Relaxed structures: Pm-3n Mo3Ga(110) on I41md NbP(001)

2 cells of Mo3Ga(110) on 6 of NbP(001), with [1-10] along [010]; the film is strained by +1.3% and −4.5% in the plane and +1.9% along its normal. The learned potential PET-MAD placed the film on the substrate, for up to three pairs of terminations. DFT then relaxed up to 6 Å on each side of the interface, with the rest of the substrate held and the rest of the film rigid, and the same atoms of each slab alone.

The interface (16 Ga, 48 Mo, 30 Nb and 30 P atoms), relaxed in r2SCAN+rVV10:
124
Lattice="6.6686 0 0 0 10.0029 0 0 0 40.32" pbc="T T F"
P 1.668 1.659 6.599
P 5.002 1.659 6.599
P 1.668 4.993 6.599
P 5.002 4.993 6.599
P 1.668 8.327 6.599
P 5.002 8.327 6.599
Nb 0.003 3.326 7.481
Nb 3.338 3.326 7.481
Nb 0.003 6.66 7.481
Nb 3.338 6.66 7.481
Nb 0.003 9.994 7.481
Nb 3.338 9.994 7.481
P 0.002 1.66 9.418
P 3.336 1.66 9.418
P 0.002 4.994 9.418
P 3.336 4.994 9.418
P 0.002 8.328 9.418
P 3.336 8.328 9.418
Nb 1.668 3.328 10.384
Nb 5.003 3.328 10.384
Nb 1.668 6.662 10.384
Nb 5.003 6.662 10.384
Nb 1.668 9.997 10.384
Nb 5.003 9.997 10.384
P 0 0 12.274
P 3.334 0 12.274
P 0 3.334 12.274
P 3.334 3.334 12.274
P 0 6.669 12.274
P 3.334 6.669 12.274
Nb 1.667 1.667 13.217
Nb 5.002 1.667 13.217
Nb 1.667 5.002 13.217
Nb 5.002 5.002 13.217
Nb 1.667 8.336 13.217
Nb 5.002 8.336 13.217
P 1.671 3.336 15.116
P 5.005 3.336 15.12
P 1.67 6.675 15.121
P 5.004 6.675 15.117
P 1.67 9.997 15.12
P 5.005 9.997 15.116
Nb 0.007 1.649 16.06
Nb 3.331 1.658 16.064
Nb 0.007 5.021 16.063
Nb 3.331 5.012 16.068
Nb 3.347 8.336 16.085
Nb 6.665 8.337 16.086
P 1.705 1.627 17.992
P 4.968 1.632 17.974
P 1.702 5.045 17.995
P 4.972 5.039 17.98
P 1.698 8.337 18.003
P 4.964 8.339 18.008
Nb 0.031 3.332 18.597
Nb 3.334 3.336 18.941
Nb 6.662 6.696 18.899
Nb 6.665 9.986 18.895
Nb 3.337 0.019 18.987
Nb 3.342 6.653 18.986
Mo 1.203 1.544 20.604
Mo 1.211 5.146 20.606
Mo 5.276 8.351 20.568
Mo 5.628 3.365 20.813
Mo 3.436 2.094 21.684
Mo 3.44 4.63 21.692
Mo 3.312 7.085 21.697
Mo 3.322 9.642 21.701
Mo 0.853 8.362 22.128
Mo 5.909 0.88 22.245
Mo 5.911 5.845 22.244
Mo 0.823 3.357 22.553
Ga 1.647 0.846 23.329
Ga 1.647 5.871 23.329
Ga 5.095 8.36 23.304
Ga 5.043 3.358 23.436
Mo 4.232 0.829 24.183
Mo 4.234 5.89 24.184
Mo 2.454 8.361 24.16
Mo 2.535 3.36 24.264
Mo 0.039 2.1 25.105
Mo 0.038 4.619 25.105
Mo 0.033 7.113 25.073
Mo 0.032 9.61 25.074
Mo 4.2 8.361 25.933
Mo 2.538 0.855 25.959
Mo 4.214 3.36 25.995
Mo 2.539 5.864 25.958
Ga 5.039 0.86 26.855
Ga 1.703 3.358 26.856
Ga 5.039 5.861 26.855
Ga 1.703 8.36 26.856
Mo 0.88 0.859 27.75
Mo 0.88 5.86 27.75
Mo 5.86 3.361 27.751
Mo 5.86 8.362 27.751
Mo 3.372 2.109 28.634
Mo 3.371 4.609 28.634
Mo 3.372 7.11 28.634
Mo 3.371 9.611 28.634
Mo 5.863 0.859 29.51
Mo 0.879 3.362 29.51
Mo 5.863 5.861 29.51
Mo 0.879 8.364 29.51
Ga 1.709 0.861 30.377
Ga 5.035 3.36 30.378
Ga 1.709 5.862 30.377
Ga 5.035 8.362 30.378
Mo 4.151 0.859 31.308
Mo 2.592 3.359 31.307
Mo 4.151 5.86 31.308
Mo 2.592 8.361 31.307
Mo 0.037 2.11 32.078
Mo 0.038 4.609 32.078
Mo 0.037 7.111 32.078
Mo 0.038 9.61 32.078
Mo 2.416 0.853 33.049
Mo 4.329 3.364 33.05
Mo 2.416 5.854 33.049
Mo 4.329 8.365 33.05
Ga 5.041 0.861 33.835
Ga 1.705 3.354 33.834
Ga 5.041 5.863 33.835
Ga 1.705 8.355 33.834

The strained slab of Pm-3n Mo3Ga(110) alone (16 Ga and 48 Mo atoms), relaxed in r2SCAN+rVV10:
64
Lattice="6.6686 0 0 0 10.0029 0 0 0 26.88" pbc="T T F"
Mo 1.027 0.895 6.897
Mo 5.737 3.348 6.896
Mo 1.023 5.865 6.896
Mo 5.722 8.348 6.898
Mo 3.387 2.112 7.83
Mo 3.381 4.609 7.83
Mo 3.376 7.112 7.83
Mo 3.377 9.613 7.828
Mo 5.888 0.859 8.429
Mo 0.877 3.364 8.436
Mo 5.885 5.862 8.431
Mo 0.869 8.366 8.424
Ga 1.684 0.861 9.498
Ga 5.08 3.361 9.501
Ga 1.681 5.866 9.498
Ga 5.074 8.363 9.499
Mo 4.247 0.86 10.346
Mo 2.513 3.363 10.346
Mo 4.246 5.862 10.347
Mo 2.511 8.363 10.344
Mo 0.047 2.111 11.244
Mo 0.046 4.613 11.246
Mo 0.044 7.114 11.244
Mo 0.045 9.614 11.244
Mo 2.548 0.861 12.107
Mo 4.213 3.362 12.107
Mo 2.547 5.862 12.106
Mo 4.212 8.364 12.107
Ga 5.048 0.862 12.999
Ga 1.712 3.361 13
Ga 5.048 5.864 12.999
Ga 1.712 8.362 13
Mo 0.889 0.861 13.894
Mo 5.869 3.363 13.895
Mo 0.889 5.862 13.894
Mo 5.869 8.364 13.895
Mo 3.381 2.111 14.778
Mo 3.38 4.612 14.778
Mo 3.381 7.112 14.778
Mo 3.38 9.613 14.778
Mo 5.872 0.862 15.654
Mo 0.888 3.365 15.654
Mo 5.872 5.863 15.654
Mo 0.888 8.366 15.654
Ga 1.718 0.863 16.521
Ga 5.044 3.363 16.522
Ga 1.718 5.864 16.521
Ga 5.044 8.364 16.522
Mo 4.16 0.861 17.452
Mo 2.601 3.361 17.451
Mo 4.16 5.862 17.452
Mo 2.601 8.363 17.451
Mo 0.046 2.112 18.222
Mo 0.047 4.611 18.222
Mo 0.046 7.113 18.222
Mo 0.047 9.613 18.222
Mo 2.425 0.855 19.193
Mo 4.338 3.366 19.193
Mo 2.425 5.857 19.193
Mo 4.338 8.367 19.193
Ga 5.05 0.863 19.979
Ga 1.714 3.356 19.978
Ga 5.05 5.865 19.979
Ga 1.714 8.358 19.978

The interface (16 Ga, 48 Mo, 30 Nb and 30 P atoms), relaxed in r2SCAN+rVV10:
124
Lattice="6.6686 0 0 0 10.0029 0 0 0 40.32" pbc="T T F"
P 1.668 1.659 6.694
P 5.002 1.659 6.694
P 1.668 4.993 6.694
P 5.002 4.993 6.694
P 1.668 8.327 6.694
P 5.002 8.327 6.694
Nb 0.003 3.326 7.576
Nb 3.338 3.326 7.576
Nb 0.003 6.66 7.576
Nb 3.338 6.66 7.576
Nb 0.003 9.994 7.576
Nb 3.338 9.994 7.576
P 0.002 1.66 9.513
P 3.336 1.66 9.513
P 0.002 4.994 9.513
P 3.336 4.994 9.513
P 0.002 8.328 9.513
P 3.336 8.328 9.513
Nb 1.668 3.328 10.479
Nb 5.003 3.328 10.479
Nb 1.668 6.662 10.479
Nb 5.003 6.662 10.479
Nb 1.668 9.997 10.479
Nb 5.003 9.997 10.479
P 0 0 12.369
P 3.334 0 12.369
P 0 3.334 12.369
P 3.334 3.334 12.369
P 0 6.669 12.369
P 3.334 6.669 12.369
Nb 1.667 1.667 13.312
Nb 5.002 1.667 13.312
Nb 1.667 5.002 13.312
Nb 5.002 5.002 13.312
Nb 1.667 8.336 13.312
Nb 5.002 8.336 13.312
P 1.67 0.001 15.224
P 5.001 0.001 15.221
P 1.668 3.322 15.206
P 4.999 3.33 15.208
P 1.668 6.683 15.205
P 4.998 6.674 15.207
Nb 0.01 5.003 16.132
Nb 3.321 5.003 16.122
Nb 3.341 1.668 16.169
Nb 6.661 1.667 16.183
Nb 3.342 8.337 16.167
Nb 6.66 8.337 16.181
P 5.02 5.006 17.964
P 5.036 1.64 18.131
P 1.644 1.702 18.068
P 1.606 5.005 18.069
P 1.643 8.306 18.063
P 5.039 8.368 18.131
Nb 3.353 3.397 18.885
Nb 3.351 6.616 18.884
Nb 6.604 3.387 19.019
Nb 6.609 6.625 19.017
Nb 3.285 10.002 18.992
Nb 0.132 0.001 19.167
Ga 4.96 5.015 20.621
Ga 1.656 2.372 20.734
Ga 1.655 7.677 20.723
Ga 4.932 0.019 20.975
Mo 2.282 5.023 21.276
Mo 4.248 2.511 21.419
Mo 4.251 7.527 21.412
Mo 2.365 0.02 21.62
Mo 6.634 3.771 22.417
Mo 6.634 6.272 22.418
Mo 6.641 1.282 22.457
Mo 6.641 8.76 22.458
Mo 4.097 5.022 23.136
Mo 2.513 2.529 23.22
Mo 2.512 7.514 23.214
Mo 4.085 0.019 23.367
Ga 1.657 5.022 24.11
Ga 1.619 0.021 24.203
Ga 4.962 2.538 24.153
Ga 4.961 7.504 24.151
Mo 0.81 2.543 25.031
Mo 5.792 5.022 25.011
Mo 0.81 7.502 25.03
Mo 5.803 0.02 25.058
Mo 3.306 1.276 25.928
Mo 3.301 3.776 25.903
Mo 3.301 6.268 25.903
Mo 3.305 8.768 25.927
Mo 0.812 0.023 26.792
Mo 5.797 2.519 26.793
Mo 0.812 5.025 26.792
Mo 5.797 7.52 26.793
Ga 4.971 0.019 27.689
Ga 1.638 2.522 27.688
Ga 4.971 5.021 27.689
Ga 1.638 7.524 27.688
Mo 2.459 0.022 28.584
Mo 4.148 2.521 28.583
Mo 2.459 5.023 28.584
Mo 4.148 7.523 28.583
Mo 6.639 1.27 29.447
Mo 6.639 3.771 29.448
Mo 6.639 6.272 29.447
Mo 6.639 8.773 29.448
Mo 4.16 0.023 30.336
Mo 2.449 2.522 30.337
Mo 4.16 5.024 30.336
Mo 2.449 7.524 30.337
Ga 1.625 0.022 31.177
Ga 4.986 2.523 31.175
Ga 1.625 5.024 31.177
Ga 4.986 7.524 31.175
Mo 5.827 0.019 32.243
Mo 0.782 2.52 32.247
Mo 5.827 5.02 32.243
Mo 0.782 7.521 32.247
Mo 3.302 1.28 32.865
Mo 3.308 3.777 32.864
Mo 3.302 6.282 32.865
Mo 3.308 8.779 32.864
Mo 5.644 2.483 33.765
Mo 0.963 4.98 33.764
Mo 5.644 7.484 33.765
Mo 0.963 9.982 33.764

The strained slab of Pm-3n Mo3Ga(110) alone (16 Ga and 48 Mo atoms), relaxed in r2SCAN+rVV10:
64
Lattice="6.6686 0 0 0 10.0029 0 0 0 26.88" pbc="T T F"
Ga 4.949 0.027 6.91
Ga 1.658 2.528 6.91
Ga 4.949 5.029 6.91
Ga 1.658 7.53 6.91
Mo 2.38 0.028 7.681
Mo 4.227 2.528 7.681
Mo 2.38 5.029 7.681
Mo 4.227 7.529 7.681
Mo 6.638 1.278 8.64
Mo 6.638 3.779 8.64
Mo 6.638 6.279 8.64
Mo 6.638 8.78 8.64
Mo 4.082 0.028 9.429
Mo 2.525 2.529 9.429
Mo 4.082 5.029 9.429
Mo 2.525 7.53 9.429
Ga 1.633 0.028 10.364
Ga 4.974 2.528 10.364
Ga 1.633 5.029 10.364
Ga 4.974 7.53 10.364
Mo 5.782 0.028 11.238
Mo 0.825 2.528 11.238
Mo 5.782 5.029 11.238
Mo 0.825 7.53 11.238
Mo 3.303 1.278 12.119
Mo 3.304 3.779 12.119
Mo 3.303 6.28 12.119
Mo 3.304 8.78 12.119
Mo 0.811 0.03 12.992
Mo 5.796 2.526 12.993
Mo 0.811 5.032 12.992
Mo 5.796 7.528 12.993
Ga 4.97 0.027 13.889
Ga 1.637 2.53 13.888
Ga 4.97 5.028 13.889
Ga 1.637 7.531 13.888
Mo 2.459 0.029 14.784
Mo 4.147 2.528 14.783
Mo 2.459 5.03 14.784
Mo 4.147 7.53 14.783
Mo 6.638 1.278 15.648
Mo 6.639 3.779 15.648
Mo 6.638 6.279 15.648
Mo 6.639 8.78 15.648
Mo 4.159 0.03 16.536
Mo 2.448 2.529 16.537
Mo 4.159 5.032 16.536
Mo 2.448 7.531 16.537
Ga 1.624 0.029 17.378
Ga 4.985 2.53 17.375
Ga 1.624 5.031 17.378
Ga 4.985 7.531 17.375
Mo 5.826 0.026 18.444
Mo 0.781 2.527 18.447
Mo 5.826 5.027 18.444
Mo 0.781 7.529 18.447
Mo 3.301 1.288 19.066
Mo 3.307 3.785 19.065
Mo 3.301 6.289 19.066
Mo 3.307 8.786 19.065
Mo 5.643 2.49 19.965
Mo 0.963 4.987 19.964
Mo 5.643 7.492 19.965
Mo 0.963 9.989 19.964

The interface (16 Ga, 48 Mo, 30 Nb and 30 P atoms), relaxed in r2SCAN+rVV10:
124
Lattice="6.6686 0 0 0 10.0029 0 0 0 40.96" pbc="T T F"
P 1.668 1.659 6.704
P 5.002 1.659 6.704
P 1.668 4.993 6.704
P 5.002 4.993 6.704
P 1.668 8.327 6.704
P 5.002 8.327 6.704
Nb 0.003 3.326 7.587
Nb 3.338 3.326 7.587
Nb 0.003 6.66 7.587
Nb 3.338 6.66 7.587
Nb 0.003 9.994 7.587
Nb 3.338 9.994 7.587
P 0.002 1.66 9.523
P 3.336 1.66 9.523
P 0.002 4.994 9.523
P 3.336 4.994 9.523
P 0.002 8.328 9.523
P 3.336 8.328 9.523
Nb 1.668 3.328 10.489
Nb 5.003 3.328 10.489
Nb 1.668 6.662 10.489
Nb 5.003 6.662 10.489
Nb 1.668 9.997 10.489
Nb 5.003 9.997 10.489
P 0 0 12.379
P 3.334 0 12.379
P 0 3.334 12.379
P 3.334 3.334 12.379
P 0 6.669 12.379
P 3.334 6.669 12.379
Nb 1.667 1.667 13.322
Nb 5.002 1.667 13.322
Nb 1.667 5.002 13.322
Nb 5.002 5.002 13.322
Nb 1.667 8.336 13.322
Nb 5.002 8.336 13.322
P 4.998 3.342 15.219
P 1.657 3.35 15.214
P 1.661 6.668 15.242
P 5.002 6.669 15.239
P 1.657 9.986 15.214
P 4.999 9.995 15.219
Nb 0.01 1.666 16.142
Nb 3.309 1.666 16.119
Nb 3.351 5 16.194
Nb 6.644 4.997 16.2
Nb 3.351 8.336 16.194
Nb 6.644 8.338 16.201
P 4.93 1.665 17.985
P 1.701 4.961 18.046
P 1.701 8.374 18.046
P 1.717 1.665 18.076
P 4.947 5.047 18.214
P 4.946 8.288 18.216
Nb 6.604 0.081 18.827
Nb 6.603 3.25 18.825
Nb 3.39 0.055 19.048
Nb 3.391 3.277 19.044
Nb 0.047 6.667 18.968
Nb 3.248 6.667 19.263
Ga 1.567 4.379 20.519
Ga 1.567 8.942 20.518
Mo 1.153 1.661 20.823
Mo 5.581 4.549 21.002
Mo 5.578 8.768 20.997
Mo 0.906 6.66 21.393
Mo 3.315 0.403 22.06
Mo 3.316 2.912 22.058
Mo 3.306 5.396 22.114
Mo 3.306 7.922 22.114
Mo 5.746 1.659 22.618
Mo 0.686 4.145 22.902
Mo 0.686 9.174 22.901
Mo 5.778 6.66 22.973
Ga 1.55 1.657 23.707
Ga 4.941 4.129 23.807
Ga 4.941 9.19 23.806
Ga 1.619 6.659 23.881
Mo 4.126 1.658 24.625
Mo 2.419 4.131 24.667
Mo 4.111 6.659 24.713
Mo 2.418 9.186 24.667
Mo 6.603 0.419 25.546
Mo 6.603 2.896 25.545
Mo 6.598 5.403 25.57
Mo 6.597 7.915 25.568
Mo 2.425 1.655 26.433
Mo 4.108 4.16 26.433
Mo 2.425 6.656 26.433
Mo 4.108 9.162 26.433
Ga 4.934 1.658 27.328
Ga 1.598 4.157 27.329
Ga 4.934 6.66 27.328
Ga 1.598 9.158 27.329
Mo 0.775 1.657 28.223
Mo 5.756 4.159 28.225
Mo 0.775 6.659 28.223
Mo 5.756 9.161 28.225
Mo 3.259 0.404 29.091
Mo 3.26 2.909 29.091
Mo 3.259 5.406 29.091
Mo 3.26 7.911 29.091
Mo 5.755 1.658 29.964
Mo 0.785 4.16 29.998
Mo 5.755 6.66 29.964
Mo 0.785 9.162 29.998
Ga 1.586 1.659 30.832
Ga 4.905 4.159 30.831
Ga 1.586 6.66 30.832
Ga 4.905 9.16 30.831
Mo 4.035 1.656 31.77
Mo 4.035 6.657 31.77
Mo 2.442 4.158 31.888
Mo 2.442 9.159 31.888
Mo 6.564 0.423 32.527
Mo 6.558 2.892 32.528
Mo 6.564 5.425 32.527
Mo 6.558 7.894 32.528
Mo 2.344 1.653 33.435
Mo 2.344 6.654 33.435
Mo 4.255 4.15 33.483
Mo 4.255 9.151 33.483
Ga 4.911 1.649 34.343
Ga 4.911 6.651 34.343

The strained slab of Pm-3n Mo3Ga(110) alone (16 Ga and 48 Mo atoms), relaxed in r2SCAN+rVV10:
64
Lattice="6.6686 0 0 0 10.0029 0 0 0 28" pbc="T T F"
Ga 1.576 4.148 6.991
Ga 1.575 9.156 6.991
Mo 0.88 1.65 7.815
Mo 0.882 6.652 7.812
Mo 5.705 4.186 7.864
Mo 5.704 9.106 7.864
Mo 3.199 0.377 8.795
Mo 3.2 2.927 8.796
Mo 3.197 5.377 8.797
Mo 3.197 7.93 8.798
Mo 5.723 1.653 9.405
Mo 5.733 6.654 9.406
Mo 0.687 4.149 9.549
Mo 0.686 9.156 9.549
Ga 1.528 1.651 10.472
Ga 4.905 4.154 10.484
Ga 1.53 6.653 10.473
Ga 4.905 9.154 10.483
Mo 4.106 1.652 11.345
Mo 4.105 6.653 11.345
Mo 2.385 4.151 11.366
Mo 2.385 9.156 11.366
Mo 6.576 0.4 12.238
Mo 6.576 2.904 12.237
Mo 6.576 5.401 12.239
Mo 6.576 7.905 12.238
Mo 2.403 1.649 13.105
Mo 4.086 4.155 13.104
Mo 2.403 6.651 13.105
Mo 4.086 9.156 13.104
Ga 4.913 1.652 14
Ga 1.577 4.151 14.001
Ga 4.913 6.654 14
Ga 1.577 9.152 14.001
Mo 0.754 1.651 14.895
Mo 5.734 4.153 14.896
Mo 0.754 6.653 14.895
Mo 5.734 9.155 14.896
Mo 3.237 0.398 15.762
Mo 3.238 2.904 15.762
Mo 3.237 5.4 15.762
Mo 3.238 7.905 15.762
Mo 5.734 1.652 16.635
Mo 5.734 6.654 16.635
Mo 0.763 4.155 16.669
Mo 0.763 9.156 16.669
Ga 1.565 1.653 17.503
Ga 4.884 4.153 17.502
Ga 1.565 6.655 17.503
Ga 4.884 9.155 17.502
Mo 4.014 1.65 18.442
Mo 4.014 6.651 18.442
Mo 2.421 4.152 18.559
Mo 2.421 9.153 18.559
Mo 6.542 0.418 19.199
Mo 6.537 2.886 19.199
Mo 6.542 5.419 19.199
Mo 6.537 7.888 19.199
Mo 2.323 1.647 20.106
Mo 2.323 6.648 20.106
Mo 4.233 4.144 20.155
Mo 4.233 9.146 20.155
Ga 4.889 1.643 21.014
Ga 4.889 6.645 21.014
